Relaxed crystal structures

La5Co19 (R-3m), relaxed in r2SCAN:
{"group": "R-3m", "cell": {"a": 5.159, "c": 47.575}, "sites": [["La", "3a", 0, 0, 0], ["La", "6c", 0, 0, 0.0789], ["La", "6c", 0, 0, 0.1543], ["Co", "3b", 0, 0, 0.5], ["Co", "6c", 0, 0, 0.2489], ["Co", "6c", 0, 0, 0.3312], ["Co", "6c", 0, 0, 0.4116], ["Co", "18h", 0.4903, 0.5097, 0.121], ["Co", "18h", 0.5003, 0.4997, 0.0403]]}

Co9NiH2 (P4/m), relaxed in r2SCAN:
{"group": "P4/m", "cell": {"a": 5.628, "c": 3.536}, "sites": [["Ni", "1a", 0, 0, 0], ["Co", "1d", 0.5, 0.5, 0.5], ["Co", "4j", 0.1947, 0.4023, 0], ["Co", "4k", 0.3072, 0.1022, 0.5], ["H", "1b", 0, 0, 0.5], ["H", "1c", 0.5, 0.5, 0]]}

Co9NiH2 (R-3m), relaxed in r2SCAN:
{"group": "R-3m", "cell": {"a": 2.507, "c": 61.979}, "sites": [["Ni", "3a", 0, 0, 0], ["Co", "6c", 0, 0, 0.7033], ["Co", "6c", 0, 0, 0.4022], ["Co", "6c", 0, 0, 0.1015], ["Co", "6c", 0, 0, 0.8008], ["Co", "3b", 0, 0, 0.5], ["H", "6c", 0, 0, 0.35]]}

Co9Ni4H3 (R-3m), relaxed in r2SCAN:
{"group": "R-3m", "cell": {"a": 2.5, "c": 80.743}, "sites": [["Co", "3a", 0, 0, 0], ["Co", "6c", 0, 0, 0.6916], ["Ni", "6c", 0, 0, 0.3833], ["Co", "6c", 0, 0, 0.0749], ["Co", "6c", 0, 0, 0.7665], ["Co", "6c", 0, 0, 0.458], ["Ni", "6c", 0, 0, 0.1528], ["H", "6c", 0, 0, 0.8069], ["H", "3b", 0, 0, 0.5]]}

Co9Ni7H4 (R3m), relaxed in r2SCAN:
{"group": "R3m", "cell": {"a": 5.012, "c": 24.604}, "sites": [["Ni", "3a", 0, 0, 0], ["Ni", "9b", 0.4992, 0.5008, -0.0008], ["Co", "3a", 0, 0, 0.7482], ["Co", "9b", 0.4996, 0.5004, 0.7484], ["Co", "3a", 0, 0, 0.4952], ["Co", "9b", 0.4985, 0.5015, 0.4953], ["Co", "3a", 0, 0, 0.2404], ["Ni", "9b", 0.5002, 0.4998, 0.2445], ["H", "3a", 0, 0, 0.6226], ["H", "9b", 0.4963, 0.5037, 0.6239]]}

Co9Ni7H4 (P-3m1), relaxed in r2SCAN:
{"group": "P-3m1", "cell": {"a": 2.502, "c": 32.95}, "sites": [["Co", "1a", 0, 0, 0], ["Co", "2d", "1/3", "2/3", 0.9391], ["Co", "2c", 0, 0, 0.1223], ["Co", "2d", "1/3", "2/3", 0.1833], ["Co", "2d", "1/3", "2/3", 0.7554], ["Ni", "2c", 0, 0, 0.3051], ["Ni", "2d", "1/3", "2/3", 0.3663], ["Ni", "2d", "1/3", "2/3", 0.5672], ["Ni", "1b", 0, 0, 0.5], ["H", "2c", 0, 0, 0.3995], ["H", "2d", "1/3", "2/3", 0.4664]]}

Co9Ni7H4 (Cmmm), relaxed in r2SCAN:
{"group": "Cmmm", "cell": {"a": 3.516, "b": 59.358, "c": 3.521}, "sites": [["Ni", "2b", 0.5, 0, 0], ["Ni", "2d", 0, 0, 0.5], ["H", "2a", 0, 0, 0], ["H", "2c", 0.5, 0, 0.5], ["Ni", "4j", 0, 0.5303, 0.5], ["H", "4i", 0, 0.5301, 0], ["H", "4j", 0, 0.0301, 0.5], ["Ni", "4i", 0, 0.5598, 0], ["Ni", "4j", 0, 0.0598, 0.5], ["H", "4i", 0, 0.0588, 0], ["Ni", "4i", 0, 0.0896, 0], ["Co", "4j", 0, 0.5896, 0.5], ["Co", "4i", 0, 0.6183, 0], ["Co", "4j", 0, 0.1183, 0.5], ["Ni", "4i", 0, 0.1477, 0], ["Co", "4j", 0, 0.6477, 0.5], ["Co", "4i", 0, 0.6768, 0], ["Co", "4j", 0, 0.1768, 0.5], ["Ni", "4i", 0, 0.2062, 0], ["Co", "4j", 0, 0.706, 0.5], ["Co", "4i", 0, 0.7354, 0], ["Co", "4j", 0, 0.2352, 0.5]]}
